Relaxed structures from a DFT study of P at the coincidence interface of Rh(111) with Ta-terminated WC-type TaN(0001)

They can include metastable forms and reference structures, such as a clean host or a free molecule. Learned potentials proposed many of the starting structures, and made any amorphous part.

A slab (N39PRh96Ta52, net moment 3.3 μB), relaxed in r2SCAN with the first 42 atoms held:
188
Lattice="10.7495 0 0 -5.3747 9.3093 0 0 0 34.85" pbc="T T F"
N 0.803 2.876 13.643
N 3.677 3.555 13.647
N -1.272 5.027 13.647
N 1.627 5.719 13.626
N 4.501 6.427 13.643
N -0.423 7.855 13.643
N 2.477 8.576 13.647
N 10.725 0.002 13.669
N 2.876 0.699 13.669
N 5.783 1.403 13.678
N 8.663 2.167 13.678
N 6.561 4.279 13.678
N -3.345 7.148 13.669
Ta 4.581 0.181 15.133
Ta 7.5 0.917 15.143
Ta -0.427 1.738 15.133
Ta 2.408 2.373 15.134
Ta 5.281 3.034 15.143
Ta 8.224 3.897 15.143
Ta 0.376 4.587 15.11
Ta 3.234 5.202 15.11
Ta 6.103 5.931 15.133
Ta -1.661 6.716 15.134
Ta 1.272 7.369 15.11
Ta 4.135 8.069 15.134
Ta -3.747 8.822 15.115
Rh 1.627 5.719 17.247
Rh 1.612 1.021 17.314
Rh 0.365 3.272 17.317
Rh 3.107 3.513 17.302
Rh -1.023 5.542 17.302
Rh 4.377 5.85 17.317
Rh 0.139 8.036 17.317
Rh -2.434 8.082 17.314
Rh 2.798 8.104 17.302
Rh 5.704 8.055 17.314
Rh 9.627 0.943 17.37
Rh 4.24 1.18 17.37
Rh 7.139 5.726 17.37
Rh 6.875 1.106 17.512
Rh 8.373 3.261 17.512
Rh 5.757 3.482 17.512
Ta 4.521 0.229 6.504
Ta 7.415 0.946 6.505
Ta -0.44 1.661 6.504
Ta 2.454 2.376 6.503
Ta 5.349 3.093 6.505
Ta 8.241 3.809 6.505
Ta 0.386 4.525 6.5
Ta 3.282 5.241 6.5
Ta 6.175 5.957 6.504
Ta -1.681 6.674 6.503
Ta 1.214 7.391 6.5
Ta 4.108 8.107 6.503
Ta -3.748 8.822 6.505
N 2.868 0.705 7.97
N 5.762 1.422 7.971
N 8.656 2.139 7.971
N 0.8 2.854 7.968
N 3.695 3.569 7.968
N 6.588 4.287 7.971
N -1.269 5.003 7.968
N 1.627 5.719 7.964
N 4.522 6.436 7.968
N -3.335 7.152 7.97
N -0.441 7.868 7.968
N 2.455 8.585 7.968
N 5.349 9.301 7.97
Ta 4.522 0.228 9.37
Ta 7.417 0.946 9.371
Ta -0.44 1.663 9.37
Ta 2.455 2.376 9.367
Ta 5.348 3.092 9.371
Ta 8.241 3.81 9.371
Ta 0.386 4.526 9.363
Ta 3.281 5.241 9.363
Ta 6.174 5.957 9.37
Ta -1.682 6.674 9.367
Ta 1.215 7.391 9.363
Ta 4.109 8.107 9.367
Ta -3.748 8.822 9.37
N 2.87 0.704 10.811
N 5.765 1.421 10.812
N 8.655 2.143 10.812
N 0.8 2.855 10.804
N 3.696 3.566 10.805
N 6.585 4.285 10.812
N -1.272 5.005 10.805
N 1.627 5.719 10.796
N 4.521 6.435 10.804
N -3.337 7.151 10.811
N -0.44 7.867 10.804
N 2.458 8.588 10.805
N 5.349 9.303 10.81
Ta -0.439 1.67 12.25
Ta 2.456 2.373 12.246
Ta 0.384 4.53 12.235
Ta 3.279 5.237 12.235
Ta -1.685 6.675 12.246
Ta 1.219 7.391 12.235
Ta 4.111 8.11 12.246
Ta 4.528 0.224 12.25
Ta 7.423 0.948 12.256
Ta 5.347 3.086 12.256
Ta 8.236 3.815 12.256
Ta 6.167 5.955 12.25
Ta -3.748 8.822 12.251
Rh 0.277 0.277 19.591
Rh 2.966 0.301 19.593
Rh 5.603 0.266 19.639
Rh 8.291 0.28 19.637
Rh -1.012 2.579 19.643
Rh 1.668 2.636 19.598
Rh 4.335 2.672 19.632
Rh -2.364 4.901 19.633
Rh 0.315 4.919 19.599
Rh 2.976 4.982 19.599
Rh 5.668 5.005 19.639
Rh -1.062 7.227 19.603
Rh -3.731 7.271 19.593
Rh 1.592 7.257 19.599
Rh 4.277 7.297 19.598
Rh 7.004 2.616 19.707
Rh 0.31 1.826 21.8
Rh 2.98 1.844 21.8
Rh 5.643 1.842 21.828
Rh 8.351 1.831 21.838
Rh -1.038 4.154 21.811
Rh 1.646 4.166 21.797
Rh 4.324 4.194 21.81
Rh 7.009 4.183 21.828
Rh -2.402 6.492 21.808
Rh 0.276 6.484 21.797
Rh 2.967 6.51 21.796
Rh 5.662 6.519 21.8
Rh -3.742 8.822 21.796
Rh -1.081 8.812 21.807
Rh 1.599 8.813 21.81
Rh 4.313 8.823 21.801
Rh 1.634 1.065 24.015
Rh 4.316 1.06 24.014
Rh 7.012 1.066 23.994
Rh 9.698 1.068 23.994
Rh 0.297 3.393 24.007
Rh 2.978 3.393 24.004
Rh 5.66 3.398 24.012
Rh 8.355 3.386 23.995
Rh -1.055 5.716 24.008
Rh 1.63 5.721 23.997
Rh 4.317 5.729 24.006
Rh 7.003 5.726 24.014
Rh -2.401 8.046 24.028
Rh 0.286 8.042 24.01
Rh 2.973 8.048 24.004
Rh 5.662 8.051 24.015
Rh 0.286 0.293 26.175
Rh 2.975 0.28 26.208
Rh 5.666 0.292 26.168
Rh 8.351 0.293 26.183
Rh -1.056 2.617 26.184
Rh 1.634 2.609 26.19
Rh 4.316 2.609 26.189
Rh 7.007 2.616 26.184
Rh -2.401 4.941 26.168
Rh 0.282 4.949 26.188
Rh 2.974 4.946 26.178
Rh 5.666 4.951 26.188
Rh -3.738 7.277 26.209
Rh -1.066 7.276 26.203
Rh 1.623 7.275 26.188
Rh 4.324 7.278 26.19
Rh 0.293 1.839 28.337
Rh 5.666 1.836 28.335
Rh 8.354 1.843 28.336
Rh -1.056 4.172 28.334
Rh 1.634 4.168 28.333
Rh 4.326 4.168 28.334
Rh 7.012 4.171 28.334
Rh 0.326 6.475 28.346
Rh 2.978 6.501 28.333
Rh 1.63 8.825 28.334
Rh 4.327 8.829 28.338
Rh 2.98 1.882 28.352
Rh 5.629 6.477 28.351
Rh -1.022 8.838 28.449
Rh -2.399 6.462 28.452
Rh -3.768 8.841 28.456
P -2.392 8.048 30.029
